Relaxed structures from a DFT study of interstitial H in amorphous In-Ga-Zn oxide (In:Ga:Zn = 1:1:2)

They can include metastable forms and reference structures, such as a clean host or a free molecule. Learned potentials proposed many of the starting structures, and made any amorphous part.

A periodic cell (Ga18HIn18O90Zn36, charge -1), relaxed in r2SCAN:
163
Lattice="12.7268 0 0 0 12.7268 0 0 0 12.7268" pbc="T T T"
In 4.481 2.473 0.426
O 4.434 0.373 0.537
Zn 10.765 9.918 0.534
Ga 10.58 2.377 0.725
O 11.178 0.434 0.913
Zn 7.803 0.955 0.876
Ga 2.088 4.936 0.885
O 7.841 5.004 1.02
In 5.626 5.816 0.951
O 3.49 6.144 0.987
O 12.228 8.628 1.047
Zn 0.528 0.261 1.075
Ga 9.645 5.513 1.12
Zn 8.058 10.862 1.219
O 1.226 11.264 1.203
O 10.9 4.143 1.333
O 0.628 2.087 1.582
O 6.411 1.999 1.744
Zn 2.584 7.806 1.695
In 5.255 9.597 1.942
O 8.663 12.457 2.263
Zn 7.149 3.682 2.431
O 5.817 7.646 2.352
O 10.854 10.723 2.37
O 6.15 11.393 2.417
O 3.828 2.433 2.537
In 4.992 0.517 2.602
O 1.508 4.566 2.561
O 9.363 6.586 2.565
Ga 10.523 12.606 2.587
O 10.475 1.999 2.732
O 8.203 9.421 2.707
O 3.315 9.693 2.69
Ga 2.187 11.172 2.72
In 12.355 3.639 2.827
O 5.657 4.913 2.868
Zn 7.739 7.547 2.884
Zn 12.643 8.798 2.934
Zn 1.991 1.915 3.044
O 2.872 0.041 3.278
O 1.56 7.673 3.331
Ga 9.838 9.741 3.546
O 11.994 5.435 3.939
Ga 10.556 6.593 3.932
O 11.023 8.37 3.945
O 0.922 10.403 3.946
O 8.214 3.765 4.016
Ga 9.414 2.432 4.145
In 4.361 3.675 4.114
Zn 1.575 5.815 4.069
In 7.438 11.782 4.112
In 5.134 6.703 4.229
O 11.545 12.668 4.162
O 0.682 2.602 4.44
O 5.631 0.457 4.614
O 3.513 5.509 4.589
O 8.332 0.947 4.655
In 2.519 9.098 4.73
O 7.145 6.958 4.816
O 9.157 10.702 4.969
Ga 12.52 11.406 5.075
Zn 3.652 0.176 5.229
O 4.447 8.438 5.158
Zn 12.109 1.468 5.348
Zn 6.768 1.908 5.442
Zn 7.888 5.119 5.397
O 9.773 5.878 5.403
O 6.555 10.351 5.387
O 3.364 2.14 5.523
O 5.838 3.585 5.62
Zn 7.461 8.71 5.612
O 3.444 11.016 5.581
O 10.425 2.48 5.72
Zn 11.88 5.256 5.919
O 1.164 5.189 5.975
Ga 4.902 10.04 6.073
O 11.736 10.068 6.052
O 0.648 12.671 6.12
Zn 9.313 0.819 6.318
In 1.744 3.227 6.35
O 1.604 8.305 6.39
Ga 12.654 8.749 6.933
O 11.684 7.187 6.951
In 9.862 10.399 6.989
Zn 4.735 2.873 7.062
Zn 2.073 6.523 7.055
Zn 9.59 6.768 7.067
O 8.725 8.604 7.056
O 7.948 1.928 7.171
O 10.426 12.36 7.165
Zn 9.56 3.468 7.439
O 8.277 5.014 7.396
O 0.344 2.221 7.584
O 11.356 4.584 7.648
O 3.9 6.559 7.663
O 5.133 9.682 7.84
Ga 0.699 0.434 7.86
O 5.314 1.202 7.933
O 3.169 3.628 7.958
Ga 7.094 1.079 8.557
Ga 11.788 6.23 8.611
Zn 4.933 7.917 8.58
O 0.148 9.53 8.582
Ga 3.939 5.129 8.752
O 2.233 0.068 8.884
Zn 10.477 0.338 8.87
O 5.658 4.396 8.938
Ga 7.27 5.333 8.92
O 0.965 6.532 8.851
O 7.48 12.043 8.891
O 10.202 2.334 9.012
O 6.749 7.117 9.022
O 10.011 6.933 9.053
Zn 5.991 10.804 9.077
In 8.492 8.417 9.214
O 9.838 10.094 9.229
In 12.044 3.263 9.26
O 12.426 12.59 9.353
In 4.1 0.625 9.458
In 1.57 8.462 9.638
O 3.602 8.297 10.071
Zn 11.55 9.661 10.065
O 7.219 1.971 10.157
O 11.718 5.192 10.2
O 7.065 9.661 10.26
O 1.026 3.355 10.405
O 8.253 4.736 10.424
O 3.185 5.383 10.439
Ga 1.289 12.113 10.354
Zn 5.813 3.23 10.462
O 4.789 11.703 10.484
O 9.695 0.151 10.621
Zn 0.996 5.42 10.607
Zn 9.091 2.095 10.665
Zn 2.892 3.462 10.716
Zn 9.879 5.795 10.714
O 4.233 2.122 10.846
O 1.948 10.485 10.786
In 8.422 11.23 10.786
O 12.694 8.274 11.036
H 8.48 7.641 11.152
Zn 6.897 7.96 11.298
Zn 3.756 9.762 11.392
In 11.516 0.145 11.577
Zn 3.608 6.948 11.666
O 11.847 10.803 11.705
O 0.954 0.491 11.79
O 11.496 2.307 11.78
Zn 7.699 3.969 12.129
O 5.51 7.13 12.122
Zn 0.746 2.525 12.216
Ga 5.433 11.943 12.241
O 5.701 3.986 12.347
O 7.234 12.233 12.379
O 0.896 5.782 12.507
O 10.294 6.467 12.458
Zn 12.137 7.018 12.519
In 0.844 9.715 12.503
O 9.062 10.148 12.49
O 8.849 2.367 12.665
O 2.601 3.384 12.725
O 2.597 8.537 12.667
O 5.092 10.186 12.704

A periodic cell (Ga18HIn18O90Zn36, charge -1), relaxed in HSE06:
163
Lattice="12.7268 0 0 0 12.7268 0 0 0 12.7268" pbc="T T T"
O 2.596 3.379 0.001
In 4.471 2.474 0.428
O 4.454 0.388 0.539
Zn 10.792 9.946 0.523
Ga 10.565 2.358 0.755
O 11.182 0.41 0.924
Zn 7.791 0.944 0.887
Ga 2.092 4.939 0.871
In 5.619 5.806 0.95
O 7.85 4.997 1.022
O 3.492 6.143 0.974
O 12.247 8.648 1.039
Zn 0.517 0.262 1.069
Ga 9.65 5.499 1.129
Zn 8.084 10.851 1.196
O 1.237 11.269 1.203
O 10.884 4.117 1.383
O 0.62 2.091 1.597
Zn 2.598 7.809 1.687
O 6.412 1.996 1.763
In 5.253 9.612 1.955
O 5.8 7.661 2.346
O 8.648 12.43 2.273
Zn 7.154 3.69 2.435
O 10.839 10.722 2.367
O 6.125 11.401 2.433
O 3.833 2.448 2.539
O 1.515 4.589 2.549
In 4.995 0.532 2.601
O 9.358 6.57 2.569
Ga 10.505 12.601 2.593
O 10.419 1.949 2.727
O 8.203 9.408 2.663
O 3.318 9.702 2.692
Ga 2.191 11.176 2.719
In 12.383 3.667 2.821
O 5.666 4.928 2.862
Zn 7.73 7.542 2.864
Zn 12.648 8.799 2.932
Zn 1.995 1.919 3.049
O 2.876 0.045 3.265
O 1.571 7.688 3.325
Ga 9.826 9.727 3.52
O 11.993 5.443 3.935
Ga 10.557 6.594 3.924
O 11.018 8.367 3.918
O 0.926 10.415 3.947
O 8.197 3.737 4.044
In 4.372 3.688 4.104
Zn 1.608 5.831 4.061
In 7.419 11.772 4.105
Ga 9.392 2.401 4.151
In 5.147 6.727 4.224
O 11.523 12.645 4.172
O 0.662 2.617 4.432
O 5.615 0.458 4.606
O 3.545 5.521 4.564
O 8.317 0.913 4.666
In 2.518 9.107 4.722
O 7.148 6.985 4.803
O 9.108 10.609 4.972
Ga 12.521 11.403 5.081
Zn 3.653 0.169 5.209
O 4.432 8.437 5.156
Zn 12.1 1.461 5.321
Zn 6.762 1.897 5.445
Zn 7.915 5.146 5.385
O 9.779 5.9 5.402
O 6.524 10.357 5.367
O 3.332 2.145 5.508
O 5.804 3.552 5.615
Zn 7.506 8.757 5.593
O 3.433 11.008 5.584
O 10.409 2.454 5.716
Zn 11.907 5.294 5.915
O 1.188 5.196 5.963
Ga 4.888 10.032 6.072
O 11.746 10.065 6.061
O 0.624 12.678 6.128
Zn 9.293 0.819 6.334
In 1.741 3.239 6.34
O 1.603 8.304 6.366
Ga 12.671 8.752 6.94
Zn 4.695 2.836 7.045
O 11.698 7.195 6.953
In 9.874 10.375 6.985
Zn 2.077 6.537 7.062
Zn 9.595 6.769 7.076
O 8.726 8.603 7.075
O 7.932 1.924 7.183
O 10.374 12.332 7.174
Zn 9.559 3.469 7.441
O 8.276 5.022 7.402
O 0.377 2.232 7.586
O 11.366 4.591 7.631
O 3.901 6.56 7.678
O 5.131 9.691 7.837
Ga 0.722 0.447 7.86
O 3.165 3.645 7.941
O 5.299 1.201 7.966
Ga 7.082 1.089 8.575
Ga 11.793 6.233 8.607
Zn 4.933 7.924 8.575
O 0.175 9.524 8.585
Ga 3.945 5.125 8.751
O 2.235 0.074 8.903
Zn 10.501 0.334 8.867
Ga 7.275 5.341 8.932
O 0.963 6.549 8.855
O 7.462 12.06 8.922
O 10.228 2.334 9.01
O 5.661 4.419 8.965
O 6.76 7.127 9.048
O 10.029 6.936 9.053
Zn 5.993 10.798 9.089
In 12.058 3.275 9.221
In 8.519 8.421 9.225
O 9.851 10.088 9.217
O 12.434 12.598 9.336
In 4.096 0.614 9.484
In 1.571 8.46 9.66
O 3.595 8.301 10.076
Zn 11.567 9.679 10.059
O 7.234 1.995 10.159
O 11.721 5.181 10.177
O 7.085 9.658 10.256
O 1.006 3.344 10.405
O 8.252 4.748 10.436
O 3.175 5.373 10.431
Ga 1.268 12.113 10.356
Zn 5.804 3.229 10.465
O 4.793 11.705 10.499
O 9.705 0.142 10.616
Zn 0.986 5.41 10.606
Zn 9.109 2.083 10.67
Zn 2.872 3.457 10.72
Zn 9.887 5.798 10.714
O 4.223 2.125 10.842
O 1.946 10.497 10.791
In 8.421 11.235 10.779
O 12.704 8.289 11.042
H 8.509 7.648 11.134
Zn 6.892 7.927 11.252
Zn 3.747 9.764 11.404
In 11.503 0.152 11.592
Zn 3.626 6.941 11.655
O 11.879 10.825 11.692
O 0.93 0.493 11.785
O 11.476 2.296 11.819
Zn 7.7 3.958 12.136
O 5.528 7.096 12.118
Zn 0.723 2.524 12.217
Ga 5.435 11.936 12.255
O 5.7 3.969 12.366
O 7.234 12.216 12.387
O 0.889 5.774 12.505
O 10.315 6.434 12.47
Zn 12.145 7.035 12.524
In 0.857 9.729 12.503
O 9.098 10.169 12.46
O 8.846 2.353 12.676
O 2.591 8.541 12.662
O 5.081 10.19 12.724

A periodic cell (Ga18HIn18O90Zn36, charge -1), relaxed in r2SCAN:
163
Lattice="12.7268 0 0 0 12.7268 0 0 0 12.7268" pbc="T T T"
In 4.557 2.468 0.384
O 4.466 0.303 0.504
O 2.844 9.1 0.488
O 3.659 6.128 0.639
Zn 10.592 9.736 0.584
Ga 10.63 2.333 0.719
Ga 2.23 4.937 0.757
O 11.177 0.379 0.904
Zn 7.849 0.963 0.856
In 5.973 5.807 0.866
O 8.03 4.777 0.991
Zn 0.478 0.357 1.136
Ga 9.746 5.467 1.078
O 12.21 8.579 1.12
Zn 7.811 10.903 1.238
O 11.012 4.115 1.287
O 1.044 11.337 1.374
O 0.634 2.19 1.548
O 6.407 1.961 1.679
Zn 2.842 7.572 1.724
In 4.657 9.882 1.75
H 5.613 7.609 2.169
O 8.571 12.412 2.235
O 10.623 10.657 2.314
Zn 7.143 3.631 2.433
O 6.123 11.304 2.351
O 3.862 2.432 2.465
O 1.681 4.7 2.485
O 9.506 6.606 2.469
In 4.963 0.506 2.584
O 10.353 1.914 2.632
Zn 7.711 7.368 2.599
O 4.776 7.938 2.611
Ga 10.438 12.558 2.555
In 12.507 3.814 2.743
O 5.65 4.892 2.775
Ga 1.923 11.37 2.944
Zn 2.017 2.009 3.027
Zn 0.02 8.718 2.994
O 3.321 10.258 3.182
O 1.742 7.749 3.337
O 8.128 9.13 3.314
O 2.749 0.208 3.384
Ga 9.844 9.712 3.679
O 12.115 5.547 3.904
Ga 10.608 6.64 3.896
In 4.414 3.689 4.042
O 8.229 3.758 3.995
O 11.113 8.4 4.025
Ga 9.429 2.43 4.093
Zn 1.626 5.896 4.094
O 0.79 10.403 4.109
In 7.383 11.766 4.133
O 11.541 12.651 4.085
O 0.69 2.708 4.388
In 5.034 6.767 4.498
O 5.632 0.452 4.564
O 8.327 0.952 4.602
O 3.51 5.451 4.672
O 7.069 6.863 4.737
In 2.544 9.245 4.876
O 9.245 10.913 4.973
Zn 12.149 1.486 5.211
Ga 12.347 11.406 5.181
Zn 3.67 0.194 5.263
Zn 7.887 5.129 5.337
O 9.832 5.862 5.339
Zn 7.519 8.732 5.261
Zn 6.819 1.924 5.4
O 3.382 2.178 5.483
O 4.401 8.485 5.458
O 5.87 3.572 5.579
O 6.606 10.423 5.555
O 10.467 2.454 5.651
Zn 11.877 5.272 5.9
O 3.469 11.128 5.898
O 1.154 5.218 6.003
O 0.546 12.705 6.124
Zn 9.369 0.76 6.21
Ga 4.952 10.106 6.239
O 11.636 10.07 6.194
In 1.771 3.259 6.324
O 1.533 8.312 6.412
O 8.674 8.591 6.926
Zn 4.764 2.811 6.981
Zn 9.571 6.771 7.003
O 11.637 7.187 7.006
Ga 12.602 8.756 7.001
In 9.719 10.42 7.022
O 8.028 1.888 7.135
Zn 2.046 6.554 7.096
O 10.413 12.338 7.186
O 8.346 4.984 7.325
Zn 9.594 3.411 7.384
O 0.42 2.244 7.612
O 11.36 4.569 7.636
O 3.891 6.542 7.667
O 5.391 1.142 7.844
Ga 0.721 0.449 7.862
O 3.212 3.537 7.941
O 5.119 9.666 8.005
Ga 7.166 1.021 8.498
Ga 11.75 6.208 8.618
Zn 4.955 7.866 8.599
Ga 4.011 5.045 8.652
O 0.145 9.473 8.677
O 5.725 4.316 8.84
Ga 7.323 5.275 8.839
O 2.265 0.044 8.872
Zn 10.559 0.344 8.859
O 0.951 6.523 8.886
O 6.761 7.034 8.857
O 7.549 11.978 8.866
O 10.247 2.306 9.002
O 9.93 6.935 9.094
In 8.357 8.36 9.061
Zn 6.055 10.783 9.144
In 12.076 3.257 9.24
O 9.803 9.986 9.28
In 4.152 0.611 9.354
O 12.479 12.554 9.373
In 1.589 8.421 9.714
O 7.266 1.902 10.107
Zn 11.55 9.592 10.13
O 11.725 5.176 10.196
O 3.607 8.208 10.217
O 7.174 9.57 10.305
Zn 5.875 3.192 10.397
O 1.058 3.362 10.39
O 8.278 4.697 10.365
O 3.299 5.279 10.352
O 4.81 11.707 10.442
Ga 1.367 12.097 10.358
O 9.763 0.07 10.605
Zn 9.139 2.008 10.631
Zn 2.934 3.371 10.628
Zn 1.043 5.404 10.591
Zn 9.89 5.72 10.696
In 8.516 11.162 10.748
O 4.305 2.062 10.796
O 1.94 10.455 10.886
O 0.087 8.291 11.18
Zn 4.112 6.696 11.445
Zn 3.752 9.719 11.457
In 11.569 0.066 11.591
O 0.983 0.428 11.817
O 11.548 2.242 11.766
O 11.653 10.681 11.819
O 5.924 7.151 12.003
Zn 7.788 3.862 12.054
Zn 6.946 8.742 12.082
Ga 5.513 11.995 12.137
Zn 0.777 2.516 12.185
O 5.791 3.974 12.266
O 7.319 12.236 12.294
O 10.285 6.498 12.4
O 0.93 5.761 12.483
O 5.369 10.136 12.542
O 8.924 2.281 12.598
Zn 12.164 6.992 12.553
O 8.68 9.784 12.641
O 2.663 3.335 12.655
In 0.836 9.765 12.674

A periodic cell (Ga18HIn18O90Zn36, charge -1), relaxed in HSE06:
163
Lattice="12.7268 0 0 0 12.7268 0 0 0 12.7268" pbc="T T T"
In 4.478 2.402 0.362
O 4.463 0.292 0.525
O 2.865 9.054 0.481
Ga 2.129 4.907 0.748
O 3.556 6.09 0.655
Zn 10.806 9.952 0.656
Ga 10.59 2.341 0.759
In 5.743 5.628 0.774
O 11.176 0.377 0.937
Zn 7.83 0.956 0.891
O 7.929 4.88 0.958
Zn 0.475 0.363 1.127
Ga 9.687 5.492 1.058
O 12.29 8.628 1.121
Zn 7.852 10.934 1.168
O 10.917 4.124 1.341
O 1.108 11.358 1.351
O 0.619 2.197 1.587
O 6.402 1.97 1.718
Zn 2.824 7.577 1.73
Zn 8.089 8.052 1.807
In 4.75 9.833 1.788
H 5.831 7.669 2.158
O 9.487 6.753 2.346
O 6.144 11.316 2.334
O 8.601 12.395 2.253
Zn 7.175 3.667 2.417
O 3.853 2.448 2.457
O 1.592 4.716 2.473
O 10.76 10.715 2.459
In 4.992 0.517 2.593
O 4.974 7.868 2.578
Ga 10.454 12.595 2.61
O 10.351 1.922 2.665
O 5.671 4.928 2.71
In 12.449 3.81 2.762
Ga 1.984 11.351 2.91
Zn 0.038 8.72 3.013
Zn 2.006 1.999 3.055
O 3.342 10.189 3.147
O 2.791 0.191 3.363
O 1.768 7.748 3.355
O 8.239 9.156 3.392
Ga 10.506 6.678 3.841
Ga 9.927 9.779 3.792
O 11.995 5.543 3.874
In 4.458 3.688 4.004
O 8.26 3.801 3.97
O 11.137 8.393 4.032
Ga 9.398 2.43 4.115
Zn 1.647 5.89 4.074
O 0.832 10.441 4.106
In 7.402 11.715 4.111
O 11.531 12.702 4.162
O 0.669 2.726 4.399
In 5.03 6.787 4.541
O 5.627 0.396 4.565
O 8.313 0.94 4.57
O 3.544 5.43 4.595
In 2.537 9.284 4.901
O 6.936 6.817 5.117
O 9.253 10.971 5.051
Zn 3.67 0.172 5.248
Ga 12.383 11.434 5.184
Zn 12.151 1.518 5.282
O 9.758 5.951 5.316
Zn 7.536 8.654 5.262
Zn 6.803 1.821 5.448
O 3.355 2.172 5.444
Zn 7.872 5.131 5.353
O 5.859 3.482 5.538
O 4.356 8.491 5.456
O 6.597 10.36 5.481
O 10.423 2.431 5.676
Zn 11.86 5.356 5.853
O 3.495 11.108 5.909
O 1.163 5.248 5.955
O 0.585 12.7 6.148
Zn 9.377 0.666 6.154
Ga 4.98 10.083 6.242
O 11.639 10.088 6.167
In 1.773 3.29 6.275
O 1.521 8.339 6.416
Zn 4.725 2.749 6.945
Zn 9.53 6.788 7.011
O 11.621 7.216 6.994
O 8.674 8.626 6.993
Ga 12.59 8.777 6.994
O 8.015 1.749 7.135
Zn 2.02 6.578 7.099
In 9.743 10.41 7.08
O 10.407 12.322 7.236
O 8.347 4.919 7.349
Zn 9.574 3.365 7.369
O 0.429 2.25 7.551
O 11.376 4.594 7.571
O 3.871 6.521 7.664
Ga 0.743 0.463 7.873
O 5.38 1.106 7.866
O 3.203 3.541 7.885
O 5.198 9.633 8.003
Ga 7.161 0.927 8.518
Zn 4.981 7.825 8.549
Ga 3.998 5.021 8.635
Ga 11.73 6.218 8.584
O 0.133 9.493 8.668
Ga 7.322 5.251 8.848
O 2.255 0.045 8.903
Zn 10.562 0.373 8.879
O 5.708 4.319 8.861
O 0.924 6.551 8.873
O 6.784 7.014 8.889
O 7.538 11.899 8.945
O 10.258 2.332 9.008
In 12.085 3.283 9.133
O 9.909 6.912 9.077
In 8.361 8.352 9.128
O 9.812 9.968 9.323
Zn 6.086 10.66 9.273
In 4.152 0.537 9.355
O 12.484 12.608 9.374
In 1.562 8.439 9.696
O 7.267 1.87 10.088
O 11.713 5.156 10.132
O 3.563 8.201 10.192
Zn 11.57 9.635 10.162
O 3.236 5.235 10.315
Zn 5.843 3.113 10.352
O 1.009 3.337 10.353
O 8.264 4.66 10.377
Ga 1.326 12.106 10.383
O 7.221 9.476 10.492
O 4.82 11.677 10.46
O 9.765 0.085 10.62
Zn 9.128 2.014 10.641
Zn 2.882 3.328 10.601
Zn 0.996 5.385 10.564
Zn 9.889 5.679 10.667
O 4.251 2.018 10.766
In 8.562 11.134 10.812
O 1.967 10.477 10.87
O 0.099 8.317 11.182
Zn 3.978 6.676 11.408
Zn 3.746 9.699 11.448
In 11.552 0.123 11.615
O 0.973 0.472 11.819
O 11.509 2.264 11.834
O 11.848 10.778 11.79
O 5.783 6.988 12.006
Zn 7.751 3.858 12.069
Zn 0.73 2.525 12.173
O 5.742 3.847 12.248
Ga 5.498 11.968 12.161
Zn 6.849 8.589 12.285
O 7.288 12.243 12.314
O 10.289 6.456 12.365
O 0.865 5.741 12.455
O 8.889 2.296 12.63
O 2.618 3.324 12.639
Zn 12.138 7.04 12.55
O 5.315 10.129 12.556
O 9.039 10.075 12.636
In 0.916 9.777 12.662

A periodic cell (Ga18HIn18O90Zn36, charge -1), relaxed in r2SCAN:
163
Lattice="12.7268 0 0 0 12.7268 0 0 0 12.7268" pbc="T T T"
O 2.566 3.415 0.004
In 4.449 2.482 0.425
O 4.496 0.363 0.504
Zn 7.775 0.984 0.801
Ga 10.354 2.701 0.764
Ga 2.081 5.012 0.841
Zn 11.104 10.303 0.85
O 3.512 6.175 0.948
O 7.798 5.074 1.017
O 11.422 12.335 0.98
Zn 0.645 0.186 1.053
Ga 9.547 5.718 1.091
In 5.651 5.916 1.055
O 12.287 8.748 1.063
O 7.421 9.155 1.097
Zn 8.089 10.941 1.099
O 1.44 11.208 1.122
O 10.795 4.355 1.419
O 0.637 2.004 1.646
O 6.408 1.998 1.716
Zn 2.673 7.858 1.702
In 5.394 9.581 2.008
O 8.683 12.476 2.09
Zn 7.138 3.685 2.415
O 6.173 11.452 2.431
O 10.439 1.921 2.513
O 3.811 2.371 2.52
O 1.515 4.629 2.515
O 9.345 6.784 2.527
In 5.003 0.513 2.6
O 5.83 7.597 2.566
Ga 10.49 12.503 2.614
Zn 7.879 8.079 2.733
O 3.415 9.648 2.72
O 10.517 10.558 2.667
Ga 2.261 11.105 2.712
In 12.422 3.662 2.778
O 5.621 4.832 2.858
Zn 12.646 8.7 2.995
Zn 2 1.808 3.088
O 1.609 7.673 3.325
O 2.924 12.7 3.311
O 8.284 3.772 3.935
O 11.95 5.386 3.911
Ga 10.501 6.55 3.916
Ga 9.675 9.496 3.897
O 0.932 10.41 3.927
Ga 9.467 2.427 4.025
In 4.382 3.605 4.099
Zn 1.62 5.825 4.065
O 11.133 8.272 4.103
O 11.559 12.706 4.125
In 7.379 11.803 4.164
O 0.723 2.624 4.416
In 5.135 6.626 4.377
O 8.365 0.971 4.524
O 5.665 0.442 4.64
O 3.499 5.393 4.63
In 2.515 9.106 4.771
Ga 12.491 11.408 5.045
O 6.514 10.125 5.114
O 9.129 10.927 5.053
Zn 3.708 0.1 5.271
Zn 12.173 1.486 5.349
O 6.956 6.718 5.269
O 4.329 8.31 5.313
Zn 7.624 8.527 5.308
Zn 6.828 1.894 5.42
Zn 7.835 5.011 5.418
O 9.751 5.82 5.397
O 3.386 2.087 5.503
O 10.448 2.458 5.624
O 5.866 3.53 5.619
O 3.533 10.95 5.661
Zn 11.857 5.287 5.886
O 1.135 5.228 5.963
O 11.656 10.113 6.041
Ga 4.987 9.893 6.072
O 0.632 12.664 6.102
Zn 9.362 0.742 6.169
In 1.803 3.282 6.275
O 1.514 8.3 6.379
Ga 12.566 8.771 6.896
Zn 4.74 2.794 7.044
Zn 9.514 6.759 7.032
O 11.589 7.217 6.992
O 8.71 8.631 6.988
In 9.785 10.461 7.037
O 7.97 1.796 7.123
Zn 2.042 6.547 7.067
O 10.399 12.397 7.234
Zn 9.603 3.434 7.371
O 8.316 4.912 7.418
O 0.395 2.258 7.483
O 11.364 4.613 7.618
O 3.863 6.509 7.673
Ga 0.728 0.464 7.838
O 5.366 9.566 7.836
O 5.256 1.107 7.935
O 3.174 3.576 7.938
Ga 7.05 0.991 8.489
O 0.123 9.542 8.547
Ga 11.73 6.268 8.617
Zn 4.967 7.82 8.56
Ga 3.932 5.073 8.746
O 7.488 11.946 8.81
Zn 10.501 0.481 8.883
O 5.654 4.341 8.94
Ga 7.277 5.256 8.898
O 0.922 6.548 8.862
O 2.155 12.669 8.909
O 10.224 2.439 9.034
O 6.774 7.03 8.978
In 12.125 3.301 9.126
O 9.893 6.953 9.101
In 8.336 8.397 9.093
Zn 6.001 10.721 9.149
O 9.774 10.057 9.248
O 12.385 0.121 9.318
In 3.994 0.559 9.459
In 1.577 8.482 9.59
O 3.628 8.264 10.031
Zn 11.534 9.661 10.016
O 7.162 1.872 10.095
O 11.686 5.201 10.18
Zn 5.763 3.139 10.448
O 8.273 4.636 10.41
O 3.162 5.355 10.429
Ga 1.055 12.006 10.387
O 0.955 3.367 10.453
O 7.218 9.595 10.459
O 4.865 11.684 10.454
Zn 8.994 2.247 10.577
Zn 0.966 5.452 10.622
In 8.502 11.312 10.619
O 9.701 0.263 10.661
Zn 2.838 3.439 10.715
Zn 9.868 5.727 10.688
O 2.029 10.457 10.698
O 4.158 2.075 10.828
O 12.671 8.306 11.021
O 12.218 11.008 11.315
Zn 3.735 9.75 11.351
Zn 3.733 6.917 11.619
In 11.481 0.233 11.694
O 0.95 0.541 11.788
O 11.482 2.287 12.127
Zn 7.562 4.083 12.122
O 5.645 7.09 12.099
Zn 6.545 8.729 12.068
Ga 5.464 11.927 12.216
Zn 0.762 2.512 12.291
O 5.626 3.986 12.306
H 9.267 9.312 12.336
O 9.54 10.242 12.34
O 7.303 12.145 12.309
O 10.163 6.64 12.371
In 0.929 9.696 12.435
O 0.806 5.819 12.517
Zn 12.068 7.104 12.498
O 8.739 2.469 12.595
O 2.648 8.505 12.63
O 5.094 10.15 12.67
